Relaxed surfaces of ZnIn2O4 (Fd-3m)

Miller indices refer to the conventional cell with roughly a = 8.9 Å. A slab's termination, or an adsorbate's site, needn't be the most stable one. Unless it was free, the lattice is the bulk crystal's, which may come from another functional.

A (100) slab (24 In, 48 O and 12 Zn atoms), relaxed in PBEsol:
84
Lattice="8.9215 0 0 0 8.9215 0 0 0 27.7223" pbc="T T F"
Zn 7.806 1.115 8.066
O 2.247 0.116 8.209
O 4.444 2.114 8.209
O 6.808 4.478 8.208
O 8.805 6.674 8.208
O 0.127 2.357 8.266
O 2.03 4.26 8.34
O 4.661 6.892 8.34
O 6.564 8.795 8.266
In 4.348 0.03 8.362
In 2.344 2.2 8.362
In 8.892 4.574 8.362
In 6.721 6.578 8.362
Zn 5.571 3.351 9.282
Zn 1.12 7.801 9.282
O 8.83 0.091 10.503
O 6.782 2.139 10.503
O 2.19 2.276 10.535
O 0.047 4.419 10.535
In 2.244 4.474 10.471
O 4.419 4.503 10.526
O 2.272 6.649 10.526
In 4.447 6.678 10.471
O 6.644 6.733 10.535
O 4.502 8.876 10.535
In 0.047 2.277 10.598
In 6.645 8.875 10.598
Zn 3.346 1.115 11.68
Zn 7.806 5.576 11.676
O 6.746 0.06 12.742
In 6.684 2.236 12.736
O 8.867 2.17 12.742
O 2.289 4.514 12.676
In 4.462 4.459 12.72
O 4.402 6.638 12.676
In 2.229 6.693 12.72
In 0.007 8.916 12.736
O 4.521 2.283 12.811
O 6.635 4.397 12.799
O 0.056 6.755 12.799
O 2.17 8.869 12.811
Zn 1.153 3.346 13.861
Zn 5.538 7.806 13.861
O 6.635 2.295 14.923
O 4.521 4.408 14.911
O 2.17 6.744 14.911
O 0.056 8.857 14.923
O 4.402 0.053 15.047
O 2.289 2.177 15.047
In 4.462 2.232 15.002
In 6.684 4.455 14.986
O 8.867 4.521 14.98
O 6.746 6.631 14.98
In 0.007 6.697 14.986
In 2.229 8.92 15.002
Zn 7.806 1.115 16.046
Zn 3.346 5.576 16.042
In 0.047 4.415 17.124
In 6.645 6.737 17.124
O 2.272 0.042 17.196
O 4.419 2.188 17.196
O 0.047 2.272 17.188
O 2.19 4.415 17.187
O 6.782 4.552 17.219
O 8.83 6.6 17.219
O 4.502 6.737 17.187
O 6.644 8.88 17.188
In 4.447 0.013 17.252
In 2.244 2.217 17.252
Zn 5.571 3.341 18.44
Zn 1.12 7.811 18.44
In 6.721 0.113 19.36
In 8.892 2.117 19.36
O 2.03 2.431 19.383
In 2.344 4.491 19.36
In 4.348 6.661 19.36
O 4.661 8.721 19.383
O 8.805 0.017 19.514
O 6.808 2.213 19.514
O 0.127 4.334 19.457
O 4.444 4.577 19.514
O 2.247 6.575 19.514
O 6.564 6.818 19.457
Zn 7.806 5.576 19.656

A (311) slab (16 In, 32 O and 8 Zn atoms), relaxed in PBEsol with the first 22 atoms held:
56
Lattice="6.3085 0 0 -3.1542 10.4614 0 0 0 25.0998" pbc="T T F"
In 1.577 2.378 10.578
In 0 7.608 10.578
In 3.154 7.608 10.578
Zn 4.731 0.476 10.914
O -1.577 8.992 11.175
O 0.071 3.783 11.296
O 3.083 3.783 11.296
O 1.577 8.949 11.266
In 1.577 5.231 11.923
O 0.071 6.679 12.55
O 3.083 6.679 12.55
O 1.577 1.513 12.58
O 4.731 1.47 12.672
Zn -1.577 9.986 12.932
In 0 2.853 13.268
In 3.154 2.853 13.268
In 1.577 8.084 13.268
Zn -1.577 6.182 13.604
O 1.577 4.237 13.864
O 4.731 4.194 13.956
O 0.071 9.489 13.986
O 3.083 9.489 13.986
O 3.213 5.853 7.033
O 4.714 0.632 7.232
O 1.552 0.761 7.401
In 3.212 1.934 7.935
In -0.073 1.955 7.948
In -1.771 7.061 7.851
Zn 1.495 9.37 7.981
Zn 2.209 5.136 8.436
O -0.199 8.423 8.432
O 1.617 3.314 8.54
O 4.729 3.308 8.454
O 3.173 8.593 8.586
In -1.611 10.023 9.213
O -1.568 6.257 9.826
O 3.088 0.932 9.871
O 0.055 0.988 9.89
O 1.605 6.238 9.955
Zn 4.755 4.215 10.244
In 4.694 0.419 14.665
O -0.125 1.927 15.229
O 3.264 1.974 15.266
O -1.547 7.167 15.303
O 1.646 7.2 15.341
Zn 1.638 5.226 15.744
Zn 1.566 1.178 15.805
In 3.287 8.595 15.925
In 4.758 3.401 15.972
In 0.051 8.548 16.268
O 1.683 9.822 16.49
O -1.536 9.943 16.494
O 0 4.613 16.652
O 3.322 4.736 16.747
In -1.443 6.039 17.183
O -0.648 7.631 18.004

A (210) slab (24 In, 48 O and 12 Zn atoms), relaxed in PBEsol with the first 34 atoms held:
84
Lattice="8.9215 0 0 -4.4608 9.9746 0 0 0 26.3997" pbc="T T F"
O -0.05 5.962 11.115
O 6.742 0.93 11.205
In 0 0.997 11.182
O 2.18 1.065 11.16
In -2.23 5.985 11.182
O 4.511 6.007 11.25
Zn -1.115 9.476 11.681
O 0.05 2.97 12.112
In 2.23 2.992 12.18
O 4.41 3.015 12.247
O -2.281 7.912 12.202
O 2.281 8.047 12.157
In 4.461 7.98 12.18
Zn 1.115 6.483 12.679
O 4.41 9.952 13.11
O 4.511 0.023 13.245
In 6.691 0 13.177
O 2.281 4.92 13.2
In 4.461 4.987 13.177
O 6.641 5.055 13.155
Zn -1.115 3.491 13.676
O 4.511 6.96 14.107
O 6.641 1.927 14.197
In 4.461 1.995 14.175
O 2.281 2.063 14.152
In -2.23 6.982 14.175
O -0.05 7.005 14.242
Zn 1.115 0.499 14.673
O 4.41 3.967 15.105
O 2.18 9.045 15.15
O 0.05 4.012 15.24
In 2.23 3.99 15.172
O -2.18 8.909 15.195
In 0 8.977 15.172
O 2.574 2.585 6.994
O 6.416 3.179 7.141
In 4.355 3.318 7.356
Zn 7.279 1.806 8.14
O 4.554 5.214 8.147
O 6.448 0.084 8.22
In 6.619 5.018 8.22
O -2.05 9.97 8.236
O -0.232 5.082 8.295
In 4.423 0.201 8.464
In 2.107 2.036 8.939
O -0.044 2.016 9.228
O 4.388 2.135 9.228
In 0.146 6.903 9.236
O -2.066 6.969 9.206
O 2.193 7.049 9.191
Zn -2.95 8.643 9.192
Zn 3.32 5.528 9.659
O 2.139 3.889 10.145
O 0.062 8.888 10.137
In 2.281 8.936 10.076
In -0.014 4.004 10.178
O 6.728 4.05 10.192
O 4.437 9.015 10.258
Zn 5.583 2.522 10.758
Zn 3.393 7.536 15.693
O 4.56 0.934 16.121
In 6.791 1.025 16.099
O 0.003 1.086 16.241
In 0.072 5.992 16.248
O 2.269 5.955 16.155
O -2.128 6.083 16.225
Zn 5.546 4.538 16.696
O 2.208 2.976 17.143
O 6.746 2.989 17.146
In -2.414 8.01 17.145
O -0.22 8.001 17.176
In 0.025 3.051 17.313
O 4.439 8.025 17.286
Zn 3.178 1.404 17.656
In 2.633 4.926 18.037
O 2.299 9.972 18.038
O 0.543 4.985 18.106
In 4.447 9.973 18.132
Zn 0.445 9.42 18.228
O -2.386 9.821 18.232
O 4.569 4.725 18.341
In 6.361 1.951 18.948
O 4.504 1.125 19.13
O -0.471 1.892 19.109

A (221) slab (28 In, 56 O and 14 Zn atoms), relaxed in PBEsol:
98
Lattice="6.3085 0 0 0 18.9254 0 0 0 24.8493" pbc="T T F"
O 5.181 4.391 6.943
O 4.62 13.824 7.515
In 4.825 2.726 7.889
Zn 5.316 5.911 8.043
O 0.704 7.164 7.993
O 4.224 7.514 7.996
O 6.249 16.64 8.034
O 3.098 16.658 8.041
Zn 4.679 17.692 8.119
In 4.566 11.937 8.327
O 4.723 0.687 8.556
In 2.442 8.13 8.732
In 5.863 8.711 8.667
O 1.295 9.943 8.719
In 3.155 14.743 8.832
In 6.146 14.719 8.803
O 1.532 0.439 8.878
O 4.316 10.076 8.961
In 1.517 17.322 9.293
O 3.255 3.024 9.357
O 6.26 3.003 9.477
O 6.188 12.657 9.532
Zn 1.599 3.986 9.555
O 3.034 12.702 9.594
Zn 1.466 11.439 9.956
In 3.114 0.997 10.125
O 1.49 15.217 10.057
In 6.298 0.972 10.195
O 4.74 5.616 10.166
O 1.593 5.743 10.172
O 4.668 15.162 10.294
In 4.719 3.619 10.907
O 2.883 8.369 10.902
O 6.062 8.436 10.924
O 0.039 17.866 10.928
O 3.068 17.885 10.889
Zn 4.418 9.555 10.994
In 4.677 13.16 11.099
In 6.294 6.326 11.423
Zn 4.694 16.862 11.398
O 4.69 1.539 11.515
In 3.095 6.293 11.488
O 1.571 1.509 11.642
O 1.486 11.005 11.918
O 4.656 11.198 11.939
Zn 1.529 14.724 12.06
O 3.161 4.203 12.304
O 6.229 4.238 12.336
In 1.325 8.937 12.425
In 1.586 18.4 12.425
O 6.229 13.636 12.513
O 3.161 13.671 12.545
Zn 1.529 3.15 12.789
O 4.656 6.676 12.91
O 1.486 6.869 12.931
O 1.571 16.365 13.207
O 4.69 16.335 13.335
In 6.294 11.548 13.426
In 3.095 11.581 13.361
Zn 4.694 1.012 13.451
In 4.677 4.714 13.75
O 0.039 0.008 13.921
Zn 4.418 8.319 13.856
O 6.062 9.438 13.925
O 2.883 9.505 13.948
In 4.719 14.255 13.942
O 3.068 18.915 13.96
O 4.668 2.712 14.556
O 1.593 12.131 14.677
O 4.74 12.258 14.683
In 3.114 16.877 14.725
In 6.298 16.902 14.654
O 1.49 2.657 14.793
Zn 1.466 6.435 14.894
O 3.034 5.172 15.255
O 6.188 5.217 15.317
Zn 1.599 13.888 15.294
O 6.26 14.871 15.372
O 3.255 14.85 15.493
In 1.517 0.552 15.556
O 4.316 7.798 15.888
In 3.155 3.131 16.017
In 6.146 3.155 16.046
O 1.532 17.435 15.971
O 1.295 7.931 16.131
In 2.442 9.744 16.118
In 5.863 9.163 16.183
O 4.723 17.187 16.293
In 4.566 5.937 16.522
Zn 4.679 0.182 16.73
O 3.098 1.216 16.808
O 6.249 1.234 16.815
Zn 5.316 11.963 16.806
O 4.224 10.36 16.854
O 0.704 10.71 16.856
In 4.825 15.148 16.961
O 4.62 4.05 17.335
O 5.181 13.483 17.906

A (310) slab (32 In, 64 O and 16 Zn atoms), relaxed in PBEsol with the first 42 atoms held:
112
Lattice="8.9215 0 0 0 14.1062 0 0 0 25.0153" pbc="T T F"
O 2.281 0.064 10.728
O 2.18 7.117 10.728
In 4.461 0 10.76
O 6.742 6.989 10.792
In 0 7.053 10.76
O 6.641 14.042 10.792
O 4.41 2.084 11.402
O 0.05 9.137 11.402
O 0.05 2.148 11.529
In 2.23 2.116 11.466
Zn 3.346 5.642 11.466
In 2.23 9.169 11.466
O 4.41 9.201 11.529
Zn 1.115 12.696 11.466
O 6.742 4.296 12.139
O 6.641 11.349 12.139
In 0 4.232 12.171
O 2.18 4.168 12.203
O 2.281 11.221 12.203
In 4.461 11.285 12.171
O 8.871 6.316 12.812
O 4.511 13.369 12.812
Zn 5.576 2.821 12.876
In 6.691 6.348 12.876
O 4.511 6.38 12.94
Zn 7.806 9.874 12.876
In 6.691 13.401 12.876
O 8.871 13.433 12.94
O 2.18 1.474 13.55
O 2.281 8.527 13.55
O 6.742 1.347 13.613
In 0 1.411 13.582
O 6.641 8.4 13.613
In 4.461 8.464 13.582
O 0.05 3.495 14.223
O 4.41 10.548 14.223
Zn 3.346 0 14.287
In 2.23 3.527 14.287
Zn 1.115 7.053 14.287
In 2.23 10.58 14.287
O 4.41 3.558 14.351
O 0.05 10.612 14.351
O 8.91 4.326 7.134
O 4.472 11.379 7.134
O 4.942 3.62 7.27
O 8.44 10.673 7.27
In 7.019 3.624 7.41
In 6.363 10.677 7.41
Zn 8.535 6.116 7.835
Zn 4.847 13.169 7.835
O 2.409 5.738 7.852
O 2.052 12.791 7.852
In 4.504 5.652 7.961
O 6.647 5.663 8.049
O 6.735 12.716 8.049
In 8.879 12.705 7.961
O 8.893 0.673 8.482
O 4.489 7.726 8.482
O 4.219 0.669 8.609
Zn 1.339 4.249 8.63
O 0.242 7.722 8.609
Zn 3.122 11.302 8.63
In 2.04 0.632 8.683
In 2.421 7.685 8.683
O 2.333 2.7 9.26
In 4.521 2.76 9.256
O 6.715 2.817 9.342
O 2.128 9.753 9.26
In 8.861 9.813 9.256
O 6.667 9.871 9.342
O 4.481 4.841 9.974
O 8.86 5.006 10.032
O 8.901 11.894 9.974
O 4.523 12.059 10.032
Zn 7.871 1.333 10.073
In 6.625 4.924 10.138
Zn 5.511 8.387 10.073
In 6.758 11.977 10.138
O 2.288 5.584 14.988
O 6.662 5.89 15.04
O 2.172 12.637 14.988
O 6.72 12.943 15.04
In 4.515 5.587 15.058
In 8.867 12.64 15.058
O 8.889 0.647 15.646
O 4.452 0.77 15.628
O 4.493 7.7 15.646
O 0.008 7.823 15.628
Zn 7.869 4.367 15.706
Zn 5.513 11.42 15.706
In 6.714 0.91 15.811
In 6.668 7.963 15.811
O 6.678 2.968 16.01
O 6.704 10.021 16.01
O 2.358 2.822 16.422
O 2.103 9.875 16.422
In 4.659 2.811 16.501
In 8.723 9.864 16.501
Zn 1.503 1.133 16.708
Zn 2.958 8.186 16.708
O 4.263 4.789 17.05
O 0.198 11.843 17.05
In 2.195 4.913 17.083
In 2.266 11.966 17.083
O 0.1 4.918 17.196
O 4.36 11.971 17.196
In 0.065 6.925 17.603
In 4.396 13.978 17.603
O 5.763 1.294 17.838
O 2.122 6.923 17.848
O 7.619 8.348 17.838
O 2.339 13.976 17.848

A (310) slab (32 In, 64 O and 16 Zn atoms), relaxed in PBEsol:
112
Lattice="8.9215 0 0 0 14.1062 0 0 0 25.6887" pbc="T T F"
O 6.414 5.502 7.125
O 2.547 5.908 7.168
In 4.593 6.12 7.466
O 8.857 0.761 7.753
O 3.92 0.819 7.952
In 1.849 0.862 8.045
In 2.218 7.811 7.972
O 4.352 8.228 7.954
O 0.153 7.984 8.053
Zn 1.658 4.671 8.362
O 6.541 2.763 8.65
O 6.71 9.998 8.604
Zn 4.085 10.199 8.606
In 4.497 2.779 8.708
O 2.326 2.92 8.698
O 2.175 9.837 8.677
In 8.86 9.936 8.711
In 6.805 4.797 9.037
Zn 7.786 1.385 9.185
O 8.879 11.925 9.247
O 4.456 4.902 9.262
O 0.032 5.022 9.348
O 4.62 11.895 9.348
Zn 5.811 8.461 9.424
In 6.801 11.945 9.398
In 4.347 14.021 9.858
O 6.532 13.988 9.939
O 6.751 6.891 9.987
O 2.178 7.089 10.035
In 8.894 7.086 10.031
O 2.192 0.037 10.052
O 4.381 2.004 10.714
Zn 1.067 12.64 10.713
In 2.255 2.11 10.819
O 0.079 2.151 10.782
Zn 3.359 5.617 10.783
O 0.006 9.146 10.755
In 2.163 9.138 10.804
O 4.38 9.254 10.756
O 6.741 4.278 11.281
In 8.9 4.222 11.407
O 2.163 4.178 11.511
O 2.254 11.186 11.503
In 4.438 11.307 11.52
O 6.619 11.362 11.486
O 4.459 13.389 11.987
Zn 5.554 2.864 12.093
In 6.646 6.276 12.065
O 8.848 6.298 12.077
In 6.626 13.464 12.079
O 4.489 6.387 12.211
Zn 7.768 9.884 12.212
O 8.809 13.449 12.161
O 6.731 1.381 12.83
In 8.905 1.414 12.823
O 6.602 8.366 12.791
O 2.141 1.508 12.898
O 2.271 8.493 12.858
In 4.444 8.46 12.866
O 0.028 3.488 13.477
O 4.349 10.531 13.527
Zn 3.307 14.096 13.476
In 2.185 3.599 13.624
O 4.387 3.576 13.611
Zn 1.094 7.011 13.596
In 2.165 10.517 13.609
O 8.92 10.591 13.702
O 6.624 5.696 14.178
O 2.158 12.618 14.202
In 8.899 12.674 14.169
O 6.715 12.794 14.185
In 4.439 5.653 14.281
O 2.28 5.596 14.408
O 8.841 0.621 14.933
O 4.466 0.729 14.934
In 6.624 0.736 14.885
Zn 7.819 4.258 14.906
O 4.54 7.723 14.907
In 6.715 7.764 14.869
O 8.842 7.87 14.975
Zn 5.527 11.34 14.976
O 6.653 9.838 15.637
In 4.433 2.788 15.658
O 6.639 2.786 15.653
O 2.29 2.983 15.702
O 2.072 9.993 15.75
In 8.808 9.96 15.831
Zn 1.35 1.414 16.264
O 4.493 4.852 16.341
In 2.34 12.036 16.291
O 0.159 12.086 16.341
O 8.917 4.972 16.427
O 4.418 12.055 16.442
Zn 3.325 8.489 16.504
In 2.345 5.078 16.652
O 6.635 0.037 17.011
O 6.787 6.955 16.99
In 0.036 7.095 16.98
O 2.08 7.111 17.039
In 4.399 14.044 16.977
Zn 8.546 13.782 17.083
O 2.25 13.982 17.085
Zn 6.119 5.204 17.327
O 4.614 1.891 17.636
In 6.31 9.013 17.643
O 8.813 1.646 17.735
In 6.678 2.063 17.716
O 8.381 9.056 17.737
O 4.396 9.114 17.936
In 0.132 3.754 18.222
O 7.008 3.966 18.521
O 1.953 4.372 18.564

A (311) slab (32 In, 64 O and 16 Zn atoms), relaxed in PBEsol:
112
Lattice="10.9266 0 0 3.6422 12.0798 0 0 0 25.0998" pbc="T T F"
O 8.811 10.276 7.572
O 7.458 4.363 7.708
In 6.643 6.2 7.685
O 8.359 7.23 7.686
O 5.342 1.873 7.789
O 2.926 7.355 7.835
O 1.431 1.335 7.903
O 3.92 10.469 7.979
O 2.178 4.171 8.058
In 9.252 5.393 8.378
In 9.191 12.017 8.389
In 3.22 2.349 8.546
Zn 10.66 1.736 8.631
Zn 12.165 7.859 8.632
In 4.435 8.578 8.613
In 3.547 5.572 8.692
In 5.599 11.544 8.668
Zn 8.223 8.982 8.775
Zn 6.38 3.105 8.858
O 10.122 3.609 9.127
O 10.991 6.379 9.116
O 9.225 0.64 9.156
O 5.372 6.675 9.158
O 6.28 9.52 9.231
O 11.902 9.617 9.156
O 3.681 0.413 9.422
O 4.603 3.861 9.417
In 13.588 10.804 9.685
In 11.952 4.478 9.85
O 8.286 5.712 10.37
O 9.974 11.869 10.426
O 9.116 8.699 10.543
O 1.994 2.709 10.585
O 7.323 2.8 10.575
O 2.689 5.718 10.641
O 3.617 8.87 10.559
O 4.535 11.736 10.569
In 8.183 0.858 10.986
Zn 6.453 6.289 11.032
In 10.867 9.928 10.958
In 9.127 3.83 11.139
In 10.04 6.823 11.096
Zn 4.491 0.275 11.227
In 5.374 9.899 11.288
In 3.644 3.852 11.353
Zn 2.711 7.457 11.631
Zn 1.005 1.33 11.672
O 10.897 4.922 11.713
O 12.62 11.035 11.664
O 9.978 1.967 11.812
O 11.714 7.99 11.765
O 5.455 4.934 12.045
O 6.335 8.013 11.968
O 4.574 2.021 12.117
O 7.172 10.872 12.078
In 8.169 9.028 12.508
In 6.4 3.052 12.592
O 7.396 1.208 13.022
O 9.994 10.059 12.983
O 8.234 4.067 13.132
O 9.113 7.146 13.055
O 2.855 4.089 13.335
O 4.591 10.112 13.288
O 1.949 1.044 13.436
O 3.672 7.158 13.387
Zn 13.564 10.75 13.427
Zn 11.858 4.623 13.468
In 10.925 8.228 13.747
In 9.195 2.18 13.812
Zn 10.077 11.805 13.873
In 4.529 5.257 14.004
In 5.441 8.25 13.961
In 3.701 2.152 14.141
Zn 8.116 5.791 14.067
In 6.385 11.222 14.114
O 10.034 0.344 14.531
O 10.952 3.21 14.541
O 11.88 6.362 14.459
O 7.246 9.279 14.525
O 12.575 9.371 14.515
O 5.452 3.381 14.556
O 4.595 0.211 14.674
O 6.283 6.368 14.729
In 2.617 7.602 15.25
In 0.98 1.276 15.414
O 9.966 8.219 15.683
O 10.887 11.667 15.678
O 2.667 2.463 15.944
O 8.288 2.56 15.869
O 9.196 5.404 15.942
O 5.344 11.44 15.944
O 3.578 5.701 15.983
O 4.447 8.47 15.973
Zn 8.188 8.975 16.242
Zn 6.346 3.098 16.325
In 8.97 0.536 16.432
In 11.022 6.508 16.408
In 10.134 3.502 16.486
Zn 2.404 4.221 16.468
Zn 3.909 10.343 16.469
In 11.349 9.731 16.554
In 5.378 0.062 16.711
In 5.317 6.687 16.722
O 12.391 7.908 17.042
O 10.649 1.611 17.121
O 13.138 10.745 17.197
O 11.642 4.725 17.265
O 9.227 10.207 17.311
O 6.21 4.85 17.413
In 7.926 5.88 17.415
O 7.111 7.716 17.392
O 5.758 1.804 17.528

A (531) slab (28 In, 56 O and 14 Zn atoms), relaxed in PBEsol with the first 37 atoms held:
98
Lattice="10.9266 0 0 -1.8211 10.7738 0 0 0 24.9813" pbc="T T F"
In 1.821 9.542 10.589
Zn 1.821 5.849 10.777
O 6.333 7.493 10.906
O 1.739 2.141 10.991
O 7.284 2.113 11.042
O 0.869 7.618 10.974
In 0.911 0.154 11.343
In 6.374 0.154 11.343
In 5.463 5.541 11.343
O 3.642 8.969 11.643
O 10.057 3.463 11.711
O 9.188 8.941 11.694
O 4.594 3.589 11.779
Zn 9.105 5.233 11.908
In 9.105 1.539 12.097
Zn 7.284 8.619 12.285
O 0.869 10.263 12.414
O 7.202 4.911 12.499
O 6.333 10.389 12.482
O 1.821 4.883 12.55
In 0.911 2.924 12.851
In 6.374 2.924 12.851
In 0 8.311 12.851
O 5.546 0.937 13.202
O 0 0.965 13.151
O 4.594 6.234 13.219
O -0.869 6.359 13.287
Zn 3.642 8.003 13.416
In 3.642 4.31 13.605
Zn 3.642 0.616 13.793
O 8.154 2.26 13.922
O 2.69 2.385 13.99
O 1.739 7.682 14.007
O 7.284 7.654 14.058
In 7.284 0.308 14.359
In 0.911 5.695 14.359
In 6.374 5.695 14.359
O 3.796 0.322 7.119
O 2.784 5.607 7.235
In 2.119 3.759 7.823
O 6.889 1.945 7.882
O 1.056 2.041 7.96
O -0.03 7.14 8.004
Zn 1.906 7.183 7.966
Zn 2.269 0.562 8.083
O 5.475 7.128 8.086
In 5.435 0.647 8.219
In 4.605 5.257 8.377
In -0.795 5.356 8.568
O 3.928 3.283 8.687
O 9.27 3.548 8.655
O 8.201 8.705 8.746
O 2.695 8.677 8.805
In 7.27 6.873 9.127
Zn 7.402 3.113 9.245
Zn 7.171 10.181 9.33
O 0.981 4.617 9.448
O 6.462 4.865 9.446
O 5.261 10.153 9.422
O 0 10.134 9.558
In -0.052 2.666 9.72
In -0.912 8.203 9.706
In 4.502 8.15 9.745
O 4.576 0.704 10.223
O 3.715 6.113 10.197
O 9.076 6.257 10.153
O 10.029 0.777 10.268
Zn 3.658 2.458 10.477
O 5.435 3.754 14.647
O 0.126 3.692 14.77
O -0.832 9.018 14.821
O 4.657 9.104 14.811
Zn 0.036 0.003 14.918
In 9.104 7.022 15.188
Zn 9.114 3.335 15.346
O 8.144 5.066 15.441
O 2.657 5 15.47
O 7.258 10.483 15.492
O 1.885 10.379 15.599
In 1.79 3.015 15.889
In 0.988 8.41 15.869
In 6.487 8.494 15.989
O 0.038 6.586 16.089
O 6.287 1.056 16.231
O 5.471 6.52 16.202
O 0.953 1.082 16.326
Zn 3.578 6.465 16.323
Zn 5.387 2.871 16.489
In 3.761 9.807 16.619
O 7.982 7.38 17.026
O 2.724 8.031 17.023
O 3.482 2.493 17.061
O 9.148 2.559 17.094
In 2.743 0.592 17.182
In 8.244 0.82 17.192
In 7.123 5.512 17.297
O 5.626 9.709 17.629
O 6.249 3.853 17.872
